Relaxed point defects in Ca3Al2As4 (Pnnm)

Each is one defect in a periodic cell, named by the atoms that it adds and removes. Nearby atoms may have rearranged, and its site needn't be the most stable one. Unless it was free, the lattice is the bulk crystal's, which may come from another functional.

One interstitial H atom (Al16As32Ca24H, charge +1), loosely relaxed in r2SCAN+rVV10:
73
Lattice="-6.6397 0 8.2351 -6.6397 0 -8.2351 0 -15.6504 0" pbc="T T T"
Ca -8.095 -10.94 -6.175
As -5.009 -10.363 -6.178
As -8.291 -5.281 -6.174
Ca -5.226 -4.72 -6.176
As -8.311 -13.112 -4.12
Ca -4.729 -12.448 -4.122
Al -5.81 -9.107 -4.113
As -8.237 -8.891 -4.115
As -5.049 -6.763 -4.118
Al -7.481 -6.535 -4.115
Ca -8.556 -3.152 -4.116
As -4.971 -2.554 -4.123
Ca -6.684 -0.026 -4.138
As -4.908 -14.579 -2.141
Al -9.096 -14.362 -2.056
Al -2.474 -14.366 -2.064
Ca -8.051 -10.938 -2.065
As -4.988 -10.371 -2.057
Ca -9.957 -7.82 -2.054
Ca -3.319 -7.821 -2.06
As -8.287 -5.281 -2.056
Ca -5.216 -4.716 -2.061
Al -4.169 -1.302 -2.073
As -8.361 -1.073 -2.063
As -1.745 -1.084 -2.066
As -11.537 -14.584 -1.982
Al -10.785 -1.311 -2.043
As -8.305 -13.098 0.003
As -1.662 -13.122 0.005
Ca -4.745 -12.526 -0.01
Ca -11.365 -12.394 -0.029
Al -12.456 -9.1 -0.004
Al -5.795 -9.115 0.005
As -8.228 -8.896 0
As -1.601 -8.888 0.003
As -11.689 -6.759 0.002
As -5.047 -6.761 0.002
Al -7.477 -6.537 0.002
Al -0.843 -6.533 0.002
Ca -1.937 -3.155 0.001
Ca -8.488 -3.142 -0.007
As -11.6 -2.547 0.011
As -4.985 -2.546 -0.008
Ca -0.085 -0.053 -0.007
Ca -6.618 -0.004 -0.029
H -11.389 -14.654 0.512
As -11.452 -14.63 2.058
As -4.929 -14.584 2.068
Al -8.97 -14.355 2.078
Al -2.497 -14.365 2.062
Ca -8.035 -10.932 2.061
As -4.981 -10.381 2.057
Ca -9.957 -7.825 2.058
Ca -3.321 -7.82 2.062
As -8.289 -5.279 2.059
Ca -5.219 -4.71 2.062
Al -10.729 -1.406 2.068
Al -4.186 -1.301 2.063
As -8.316 -1.08 2.063
As -1.756 -1.084 2.06
As -8.288 -13.096 4.131
Ca -4.754 -12.516 4.132
Al -5.802 -9.107 4.104
As -8.232 -8.892 4.118
As -5.048 -6.757 4.121
Al -7.479 -6.534 4.118
Ca -8.506 -3.151 4.125
As -4.975 -2.547 4.134
Ca -6.62 -0.015 4.158
Ca -8.067 -10.933 6.186
As -4.999 -10.352 6.165
As -8.288 -5.281 6.178
Ca -5.216 -4.711 6.183

One interstitial H atom (Al16As32Ca24H, atomic moments summing to 0.5 μB), loosely relaxed in r2SCAN+rVV10:
73
Lattice="-6.6397 0 8.2351 -6.6397 0 -8.2351 0 -15.6504 0" pbc="T T T"
Ca -6.629 -15.635 -8.219
Ca -8.116 -10.958 -6.179
As -5.139 -10.294 -6.179
Ca -5.225 -4.704 -6.179
Ca -4.567 -12.499 -4.229
Ca -6.629 -15.635 -4.14
As -8.331 -13.114 -4.143
Al -5.846 -9.093 -4.096
As -8.274 -8.885 -4.122
As -5.076 -6.751 -4.119
Al -7.512 -6.534 -4.118
Ca -8.532 -3.132 -4.122
As -4.961 -2.564 -4.117
As -4.876 -14.585 -2.105
Al -9.075 -14.369 -2.089
Ca -8.043 -10.958 -2.099
As -5.005 -10.383 -2.079
Ca -3.349 -7.843 -2.074
As -8.309 -5.284 -2.054
As -1.669 -5.284 -2.068
Ca -5.216 -4.713 -2.057
Al -4.151 -1.302 -2.074
As -8.352 -1.085 -2.072
As -1.712 -1.085 -2.05
As -11.516 -14.585 -2.018
Al -2.435 -14.369 -2.033
Ca -9.987 -7.843 -2.05
Al -10.791 -1.302 -2.049
As -8.152 -13.145 -0.091
As -1.692 -13.114 0.021
Ca -4.78 -12.551 -0.019
Al -5.816 -9.155 0.003
Al -12.486 -9.094 -0.026
As -8.252 -8.922 0
As -1.635 -8.884 -0.001
As -11.715 -6.751 -0.004
As -5.08 -6.787 -0.006
Al -7.513 -6.556 -0.004
Al -0.873 -6.534 -0.005
Ca -8.51 -3.116 0.019
Ca -1.894 -3.132 -0.001
As -11.6 -2.564 -0.005
As -4.959 -2.567 -0.008
Ca -6.61 -0.041 -0.017
Ca -11.206 -12.499 0.106
As -11.528 -14.645 2.056
As -4.92 -14.61 2.056
Al -2.492 -14.369 2.056
Al -9.122 -14.195 2.057
H -9.88 -12.422 2.057
Ca -8.066 -11.01 2.057
As -4.98 -10.402 2.056
Ca -9.993 -7.853 2.057
Ca -3.356 -7.837 2.057
As -8.305 -5.298 2.056
As -1.678 -5.282 2.056
Ca -5.209 -4.725 2.056
Al -10.776 -1.318 2.056
Al -4.163 -1.311 2.056
As -1.731 -1.079 2.056
As -8.368 -1.017 2.056
Ca -4.78 -12.55 4.131
Al -5.815 -9.155 4.109
As -8.252 -8.922 4.114
As -5.08 -6.787 4.119
Al -7.513 -6.556 4.116
Ca -8.51 -3.116 4.094
As -4.959 -2.567 4.121
Ca -6.609 -0.041 4.129
As -8.151 -13.146 4.204
Ca -8.043 -10.959 6.212
As -5.005 -10.383 6.191
Ca -5.216 -4.712 6.171

One interstitial H atom (Al32As64Ca48H, charge -1), relaxed in r2SCAN+rVV10:
145
Lattice="-13.2795 0 8.2351 -13.2795 0 -8.2351 0 -15.6504 0" pbc="T T T"
As -11.578 -14.609 -6.162
Al -15.751 -14.36 -6.176
Ca -14.717 -10.938 -6.175
As -11.652 -10.389 -6.183
Ca -16.574 -7.811 -6.18
As -14.893 -5.268 -6.177
Ca -11.813 -4.718 -6.178
Al -10.805 -1.309 -6.17
As -15.006 -1.069 -6.172
As -14.948 -13.105 -4.118
As -8.307 -13.102 -4.142
Ca -18.006 -12.543 -4.138
Ca -11.367 -12.525 -4.13
Al -19.009 -9.118 -4.133
Al -12.426 -9.125 -4.127
As -14.848 -8.868 -4.124
As -8.171 -8.924 -4.15
As -11.653 -6.771 -4.121
As -18.3 -6.745 -4.126
Al -7.455 -6.552 -4.13
Al -14.085 -6.526 -4.121
Ca -15.151 -3.122 -4.108
Ca -8.511 -3.133 -4.112
As -18.239 -2.559 -4.107
As -11.604 -2.56 -4.11
Ca -19.919 -0.004 -4.111
Ca -13.285 -0.005 -4.101
As -18.082 -10.35 -2.164
As -18.196 -14.577 -2.053
As -11.536 -14.588 -2.061
As -4.905 -14.603 -2.057
Al -22.429 -14.394 -2.069
Al -9.102 -14.353 -2.071
Ca -8.041 -10.957 -2.075
Ca -14.749 -10.929 -2.068
As -11.622 -10.383 -2.067
Ca -23.213 -7.866 -2.059
Ca -9.923 -7.853 -2.078
Ca -16.57 -7.797 -2.051
As -21.556 -5.275 -2.068
As -14.877 -5.266 -2.056
As -8.27 -5.291 -2.062
Ca -11.808 -4.719 -2.057
Ca -5.204 -4.703 -2.059
Al -17.447 -1.287 -2.052
Al -10.792 -1.297 -2.058
Al -4.156 -1.307 -2.067
As -21.651 -1.088 -2.065
As -15.016 -1.054 -2.05
As -8.36 -1.066 -2.059
Al -15.766 -14.342 -2.045
As -4.957 -10.379 -2.043
Ca -18.478 -4.728 -2.033
Ca -21.112 -10.985 -1.923
Ca -19.937 -15.642 0
Ca -13.274 -15.64 -0.001
As -21.699 -13.202 -0.001
As -14.946 -13.083 0
As -8.3 -13.104 0
As -1.671 -13.104 0
Ca -24.671 -12.548 -0.001
Ca -18.095 -12.466 -0.001
Ca -11.385 -12.526 -0.001
Ca -4.743 -12.539 -0.001
H -19.814 -11.038 0
Al -19.091 -9.344 0
Al -25.713 -9.128 0
Al -12.41 -9.129 0
Al -5.771 -9.131 0
As -14.835 -8.874 -0.001
As -8.205 -8.905 0
As -1.584 -8.878 0
As -21.492 -8.833 0
As -24.943 -6.776 -0.001
As -18.337 -6.839 0
As -11.639 -6.777 0
As -5.037 -6.765 0
Al -20.739 -6.52 -0.001
Al -14.072 -6.529 -0.001
Al -7.469 -6.542 -0.001
Al -0.813 -6.529 -0.001
Ca -21.797 -3.137 0
Ca -15.154 -3.12 0
Ca -8.511 -3.129 0
Ca -1.869 -3.125 0.001
As -24.885 -2.562 0
As -11.596 -2.552 0
As -4.956 -2.556 0
As -18.247 -2.548 0
Ca -6.634 -0.007 0
Ca -0.002 -0.011 -0.001
Ca -21.111 -10.985 1.924
Al -15.765 -14.342 2.043
As -4.957 -10.379 2.043
Ca -18.478 -4.728 2.03
As -15.016 -1.054 2.049
As -18.196 -14.577 2.052
As -11.536 -14.588 2.06
As -4.905 -14.603 2.056
Al -22.429 -14.394 2.067
Al -9.102 -14.353 2.069
Ca -8.041 -10.957 2.076
Ca -14.75 -10.929 2.069
As -11.622 -10.383 2.066
Ca -23.213 -7.866 2.059
Ca -9.923 -7.854 2.078
Ca -16.57 -7.797 2.05
As -21.556 -5.275 2.067
As -14.877 -5.266 2.055
As -8.27 -5.291 2.061
Ca -11.808 -4.719 2.055
Ca -5.205 -4.703 2.057
Al -17.447 -1.287 2.053
Al -10.792 -1.297 2.058
Al -4.156 -1.307 2.067
As -21.651 -1.088 2.064
As -8.361 -1.066 2.058
As -18.081 -10.35 2.163
As -14.947 -13.105 4.117
As -8.307 -13.102 4.141
Ca -18.006 -12.543 4.136
Ca -11.367 -12.525 4.127
Al -19.009 -9.118 4.133
Al -12.426 -9.125 4.128
As -14.848 -8.867 4.123
As -8.171 -8.924 4.149
As -11.654 -6.771 4.12
As -18.3 -6.745 4.125
Al -7.455 -6.552 4.129
Al -14.085 -6.526 4.119
Ca -15.151 -3.122 4.109
Ca -8.511 -3.133 4.113
As -18.239 -2.559 4.106
As -11.604 -2.56 4.109
Ca -19.919 -0.004 4.11
Ca -13.285 -0.005 4.101
As -11.578 -14.609 6.161
Al -15.751 -14.36 6.174
Ca -14.717 -10.938 6.176
As -11.652 -10.389 6.182
Ca -16.574 -7.811 6.179
As -14.893 -5.268 6.175
Ca -11.813 -4.718 6.176
Al -10.805 -1.309 6.171
As -15.006 -1.069 6.171
